Relaxed structures: Cmcm YSi(001) on Pm-3m SrZrO3(100)

4 cells of YSi(001) on 5 of SrZrO3(100), with [100] along [010]; the film is strained by −1.7% and −3.2% in the plane and +2.0% along its normal. The learned potential PET-MAD placed the film on the substrate, for up to three pairs of terminations. DFT then relaxed up to 6 Å on each side of the interface, with the rest of the substrate held and the rest of the film rigid, and the same atoms of each slab alone.

The interface (75 O, 24 Si, 25 Sr, 24 Y and 25 Zr atoms), relaxed in r2SCAN+rVV10:
173
Lattice="4.1398 0 0 0 20.6991 0 0 0 44.8" pbc="T T F"
O 2.052 2.053 6.917
O 2.052 6.193 6.917
O 2.052 10.333 6.917
O 2.052 14.473 6.917
O 2.052 18.613 6.917
Sr 0.012 0.011 7.228
Sr 0.012 4.151 7.228
Sr 0.012 8.29 7.228
Sr 0.012 12.43 7.228
Sr 0.012 16.57 7.228
Zr 2.069 2.069 8.942
Zr 2.069 6.209 8.942
Zr 2.069 10.349 8.942
Zr 2.069 14.488 8.942
Zr 2.069 18.628 8.942
O 4.137 2.063 8.999
O 2.067 4.137 8.999
O 4.137 6.203 8.999
O 2.067 8.277 8.999
O 4.137 10.342 8.999
O 2.067 12.416 8.999
O 4.137 14.482 8.999
O 2.067 16.556 8.999
O 4.137 18.622 8.999
O 2.067 20.696 8.999
O 2.069 2.069 11.074
Sr 0 4.137 11.135
O 2.069 6.209 11.074
Sr 0 8.277 11.135
O 2.069 10.348 11.074
Sr 0 12.417 11.135
O 2.069 14.488 11.074
Sr 0 16.557 11.135
O 2.069 18.628 11.074
Sr 0 20.697 11.135
O 2.07 0 13.13
O 0 2.07 13.13
Zr 2.07 2.07 13.13
O 2.07 4.14 13.13
O 0 6.21 13.13
Zr 2.07 6.21 13.13
O 2.07 8.28 13.13
O 0 10.35 13.13
Zr 2.07 10.35 13.13
O 2.07 12.419 13.13
O 0 14.489 13.13
Zr 2.07 14.489 13.13
O 2.07 16.559 13.13
O 0 18.629 13.13
Zr 2.07 18.629 13.13
Sr 0 0 15.2
O 2.07 2.07 15.2
Sr 0 4.14 15.2
O 2.07 6.21 15.2
Sr 0 8.28 15.2
O 2.07 10.35 15.2
Sr 0 12.419 15.2
O 2.07 14.489 15.2
Sr 0 16.559 15.2
O 2.07 18.629 15.2
O 2.07 0 17.27
O 0 2.07 17.27
Zr 2.07 2.07 17.27
O 2.07 4.14 17.27
O 0 6.21 17.27
Zr 2.07 6.21 17.27
O 2.07 8.28 17.27
O 0 10.35 17.27
Zr 2.07 10.35 17.27
O 2.07 12.419 17.27
O 0 14.489 17.27
Zr 2.07 14.489 17.27
O 2.07 16.559 17.27
O 0 18.629 17.27
Zr 2.07 18.629 17.27
Sr 0 0 19.34
O 2.07 2.07 19.34
Sr 0 4.14 19.34
O 2.07 6.21 19.34
Sr 0 8.28 19.34
O 2.07 10.35 19.34
Sr 0 12.419 19.34
O 2.07 14.489 19.34
Sr 0 16.559 19.34
O 2.07 18.629 19.34
O 2.071 8.293 21.124
O 0.001 2.124 21.345
O 2.071 16.523 21.254
Zr 2.071 2.05 21.378
O 0 6.126 21.415
Zr 2.07 6.246 21.369
O 0.001 14.331 21.379
Zr 2.07 14.502 21.439
O 0 18.601 21.407
Zr 2.07 18.612 21.403
O 2.071 20.676 21.36
O 2.071 4.155 21.464
Zr 2.07 10.305 21.454
O 0 10.381 21.49
O 2.07 12.384 21.687
Sr 0.001 4.11 23.22
O 2.072 1.933 23.409
O 2.07 6.713 23.383
Sr 0 12.438 23.393
O 2.07 18.302 23.444
Sr 0.001 0.082 23.494
Sr 0 16.791 23.498
Sr 0 8.237 23.559
O 2.071 9.994 23.602
O 2.072 14.663 23.565
O 2.071 4.092 24.676
O 0 18.784 24.975
O 0.001 6.065 25.066
O 2.071 0.117 25.152
Zr 2.07 6.009 25.246
Zr 2.072 2.204 25.442
O 0.001 10.653 25.387
Zr 2.07 18.873 25.449
O 0.002 14.119 25.471
Zr 2.072 14.63 25.629
Zr 2.072 10.173 25.657
O 0.002 2.056 25.769
O 2.074 8.081 25.86
O 2.073 16.653 25.921
O 2.072 12.291 26.007
Y 0.003 12.474 27.131
Si 2.075 4.182 28
Si 0.006 19.421 28.011
Y 0.005 2.018 28.065
Y 2.077 7.584 28.076
Si 0.006 9.595 28.195
Y 2.076 17.261 28.171
Si 2.075 14.42 28.348
Y 2.076 20.434 29.936
Si 2.075 2.764 30.018
Y 0.006 5.011 29.971
Si 0.007 8.056 30.072
Y 2.077 10.264 30.136
Si 0.007 18.196 30.076
Si 2.076 13.088 30.212
Y 0.006 15.222 30.158
Y 0.006 2.053 32.005
Si 2.076 4.318 32.017
Y 2.077 7.248 32.016
Si 0.007 19.838 32.02
Si 0.007 9.493 32.096
Y 0.006 12.383 32.122
Si 2.076 14.653 32.116
Y 2.076 17.581 32.063
Si 2.076 2.74 34.003
Y 0.007 4.968 34.019
Si 0.006 7.915 34.003
Y 2.077 10.143 34.019
Si 2.076 13.09 34.003
Y 0.007 15.318 34.019
Si 0.006 18.265 34.003
Y 2.077 20.492 34.019
Y 0.007 2.025 35.966
Si 2.076 4.269 35.978
Y 2.077 7.2 35.966
Si 0.006 9.444 35.978
Y 0.007 12.375 35.966
Si 2.076 14.619 35.978
Y 2.077 17.549 35.966
Si 0.006 19.793 35.978
Si 2.075 2.857 37.909
Y 0.005 4.905 37.923
Si 0.005 8.032 37.909
Y 2.075 10.08 37.923
Si 2.075 13.207 37.909
Y 0.005 15.255 37.923
Si 0.005 18.382 37.909
Y 2.075 20.43 37.923

The strained slab of Cmcm YSi(001) alone (24 Si and 24 Y atoms), relaxed in r2SCAN+rVV10:
48
Lattice="4.1398 0 0 0 20.6991 0 0 0 23.04" pbc="T T F"
Y 0.013 2.075 6.592
Si 2.082 4.13 6.6
Y 2.082 7.25 6.592
Si 0.012 9.305 6.6
Y 0.013 12.424 6.592
Si 2.082 14.48 6.6
Y 2.082 17.599 6.592
Si 0.012 19.654 6.6
Si 2.082 2.743 8.549
Si 0.013 7.917 8.549
Si 2.082 13.092 8.549
Si 0.013 18.267 8.549
Y 0.013 4.962 8.554
Y 2.082 10.136 8.554
Y 0.013 15.311 8.554
Y 2.082 20.486 8.554
Y 0.013 2.019 10.517
Si 2.083 4.277 10.545
Y 2.082 7.194 10.517
Si 0.013 9.452 10.545
Y 0.013 12.368 10.517
Si 2.083 14.627 10.545
Y 2.082 17.543 10.517
Si 0.013 19.802 10.545
Si 2.082 2.702 12.479
Y 0.013 4.93 12.495
Si 0.012 7.877 12.479
Y 2.083 10.105 12.495
Si 2.082 13.052 12.479
Y 0.013 15.28 12.495
Si 0.012 18.227 12.479
Y 2.083 20.454 12.495
Y 0.013 1.987 14.442
Y 2.083 7.162 14.442
Y 0.013 12.337 14.442
Y 2.083 17.511 14.442
Si 2.082 4.231 14.454
Si 0.012 9.406 14.454
Si 2.082 14.581 14.454
Si 0.012 19.755 14.454
Si 2.081 2.819 16.385
Y 0.011 4.867 16.399
Si 0.011 7.994 16.385
Y 2.081 10.042 16.399
Si 2.081 13.169 16.385
Y 0.011 15.217 16.399
Si 0.011 18.343 16.385
Y 2.081 20.391 16.399

The interface (75 O, 24 Si, 25 Sr, 24 Y and 25 Zr atoms), relaxed in r2SCAN+rVV10:
173
Lattice="4.1398 0 0 0 20.6991 0 0 0 44.8" pbc="T T F"
O 0.002 2.064 7.017
Zr 2.068 2.065 7.003
O 2.075 4.136 7.016
O 0.002 6.204 7.017
Zr 2.068 6.205 7.003
O 2.075 8.276 7.016
O 0.002 10.344 7.017
Zr 2.068 10.345 7.003
O 2.075 12.415 7.016
O 0.002 14.483 7.017
Zr 2.068 14.485 7.003
O 2.075 16.555 7.016
O 0.002 18.623 7.017
Zr 2.068 18.624 7.003
O 2.075 20.695 7.016
Sr 4.132 4.134 8.837
Sr 4.132 8.274 8.837
Sr 4.132 12.414 8.837
Sr 4.132 16.554 8.837
Sr 4.132 20.694 8.837
O 2.075 2.068 8.957
O 2.075 6.208 8.957
O 2.075 10.348 8.957
O 2.075 14.487 8.957
O 2.075 18.627 8.957
O 2.084 -0.001 11.045
O 0.004 2.07 11.043
Zr 2.071 2.069 11.048
O 2.084 4.139 11.045
O 0.004 6.21 11.043
Zr 2.071 6.209 11.048
O 2.084 8.279 11.045
O 0.004 10.35 11.043
Zr 2.071 10.349 11.048
O 2.084 12.419 11.045
O 0.004 14.489 11.043
Zr 2.071 14.489 11.048
O 2.084 16.558 11.045
O 0.004 18.629 11.043
Zr 2.071 18.628 11.048
Sr 0 0 13.094
O 2.07 2.07 13.094
Sr 0 4.14 13.094
O 2.07 6.21 13.094
Sr 0 8.28 13.094
O 2.07 10.35 13.094
Sr 0 12.419 13.094
O 2.07 14.489 13.094
Sr 0 16.559 13.094
O 2.07 18.629 13.094
O 2.07 0 15.164
O 0 2.07 15.164
Zr 2.07 2.07 15.164
O 2.07 4.14 15.164
O 0 6.21 15.164
Zr 2.07 6.21 15.164
O 2.07 8.28 15.164
O 0 10.35 15.164
Zr 2.07 10.35 15.164
O 2.07 12.419 15.164
O 0 14.489 15.164
Zr 2.07 14.489 15.164
O 2.07 16.559 15.164
O 0 18.629 15.164
Zr 2.07 18.629 15.164
Sr 0 0 17.234
O 2.07 2.07 17.234
Sr 0 4.14 17.234
O 2.07 6.21 17.234
Sr 0 8.28 17.234
O 2.07 10.35 17.234
Sr 0 12.419 17.234
O 2.07 14.489 17.234
Sr 0 16.559 17.234
O 2.07 18.629 17.234
O 2.07 0 19.304
O 0 2.07 19.304
Zr 2.07 2.07 19.304
O 2.07 4.14 19.304
O 0 6.21 19.304
Zr 2.07 6.21 19.304
O 2.07 8.28 19.304
O 0 10.35 19.304
Zr 2.07 10.35 19.304
O 2.07 12.419 19.304
O 0 14.489 19.304
Zr 2.07 14.489 19.304
O 2.07 16.559 19.304
O 0 18.629 19.304
Zr 2.07 18.629 19.304
O 2.299 14.447 21.245
Sr 4.125 8.284 21.298
Sr 4.069 12.487 21.267
Sr 4.066 16.542 21.267
O 1.942 2.113 21.435
Sr 4.076 4.016 21.399
O 2.189 6.279 21.438
O 1.968 10.163 21.394
O 2.17 18.843 21.379
Sr 0.035 20.574 21.36
O 1.96 16.561 22.905
O 2.065 12.445 23.055
O 0.024 14.478 23.235
Zr 2.052 14.524 23.259
O 4.012 2.075 23.385
O 0.094 6.254 23.444
O 0.065 18.7 23.42
Zr 2.147 6.248 23.541
Zr 1.928 10.446 23.466
O 4.008 10.361 23.501
Zr 2.133 18.489 23.486
Zr 1.954 2.01 23.561
O 2.073 4.143 23.671
O 2.015 8.352 23.721
O 2.046 20.629 23.706
Sr 3.812 12.576 25.067
Sr 4.105 8.412 25.225
O 2.255 14.672 25.213
Sr 0.046 4.202 25.328
Sr 4.063 20.543 25.272
Sr 0.255 16.13 25.358
O 1.745 11.1 25.527
O 2.434 17.867 25.477
O 1.477 1.898 25.625
O 2.56 6.308 25.645
Y 2.793 17.692 27.713
Y 1.219 1.84 27.843
Y 1.339 11.701 27.766
Y 2.836 6.686 27.858
Si 3.236 13.915 27.939
Si 0.901 8.797 28.118
Si 0.812 19.608 28.149
Si 3.193 3.824 28.201
Y 1.077 14.912 29.772
Si 3.203 12.635 29.937
Si 0.881 17.911 29.896
Si 3.146 2.364 30.039
Si 0.933 7.452 30.028
Y 3.053 9.675 30.008
Y 1.046 4.568 30.094
Y 2.986 20.173 30.091
Y 1.049 11.972 31.939
Si 3.111 14.237 31.873
Y 3.036 17.151 31.893
Y 1.019 1.627 31.987
Si 3.092 3.883 32.017
Y 3.056 6.79 31.996
Si 0.992 9.049 31.982
Si 0.962 19.389 32
Si 3.074 2.308 33.914
Y 1.004 4.536 33.93
Si 1.004 7.483 33.914
Y 3.074 9.711 33.93
Si 3.074 12.658 33.914
Y 1.004 14.886 33.93
Si 1.004 17.833 33.914
Y 3.074 20.061 33.93
Y 1.004 1.593 35.877
Si 3.074 3.837 35.889
Y 3.074 6.768 35.877
Si 1.004 9.012 35.889
Y 1.004 11.943 35.877
Si 3.074 14.187 35.889
Y 3.074 17.118 35.877
Si 1.004 19.361 35.889
Si 3.073 2.425 37.82
Y 1.002 4.473 37.835
Si 1.003 7.6 37.82
Y 3.072 9.648 37.835
Si 3.073 12.775 37.82
Y 1.002 14.823 37.835
Si 1.003 17.95 37.82
Y 3.072 19.998 37.835
